Relaxed crystal structures

CaEuSi4 (I-4m2), relaxed in r2SCAN:
{"group": "I-4m2", "cell": {"a": 4.268, "c": 13.562}, "sites": [["Ca", "2a", 0, 0, 0], ["Eu", "2c", 0, 0.5, 0.25], ["Si", "4e", 0, 0, 0.4153], ["Si", "4f", 0, 0.5, 0.6654]]}

CaRhSi (P4/nmm), no spin, relaxed in r2SCAN:
{"group": "P4/nmm", "origin": 2, "cell": {"a": 4.111, "c": 6.93}, "sites": [["Rh", "2a", 0.75, 0.25, 0], ["Si", "2c", 0.25, 0.25, 0.1837], ["Ca", "2c", 0.25, 0.25, 0.6691]]}

EuFe2Si2 (I4/mmm), relaxed in r2SCAN:
{"group": "I4/mmm", "cell": {"a": 3.902, "c": 10.616}, "sites": [["Eu", "2a", 0, 0, 0], ["Fe", "4d", 0, 0.5, 0.25], ["Si", "4e", 0, 0, 0.381]]}

SrFe2Si2 (I4/mmm), no spin, relaxed in r2SCAN:
{"group": "I4/mmm", "cell": {"a": 4.026, "c": 10.476}, "sites": [["Sr", "2a", 0, 0, 0], ["Fe", "4d", 0, 0.5, 0.25], ["Si", "4e", 0, 0, 0.3427]]}

Eu2Ir2Si (C2/c), relaxed in r2SCAN:
{"group": "C2/c", "cell": {"a": 9.789, "b": 5.884, "c": 7.452, "beta": 100.98}, "sites": [["Eu", "8f", 0.3528, 0.13, 0.3585], ["Ir", "8f", 0.1298, 0.1383, 0.0084], ["Si", "4e", 0, 0.075, 0.25]]}

Ca2Ir2Si (Immm), relaxed in r2SCAN:
{"group": "Immm", "cell": {"a": 3.8, "b": 5.661, "c": 9.209}, "sites": [["Ca", "4i", 0, 0, 0.2976], ["Ir", "4g", 0, 0.2564, 0], ["Si", "2b", 0, 0.5, 0.5]]}

CaRh3Si2 (Imma), no spin, relaxed in r2SCAN:
{"group": "Imma", "cell": {"a": 7.035, "b": 9.682, "c": 5.589}, "sites": [["Ca", "4e", 0, 0.25, 0.2188], ["Rh", "4d", 0.25, 0.25, 0.75], ["Rh", "8f", 0.2153, 0, 0], ["Si", "8h", 0, 0.0774, 0.6977]]}

CaSiF6 (R-3), no spin, relaxed in r2SCAN:
{"group": "R-3", "cell": {"a": 5.222, "c": 13.736}, "sites": [["Si", "3a", 0, 0, 0], ["Ca", "3b", 0, 0, 0.5], ["F", "18f", 0.2465, 0.2793, 0.0712]]}
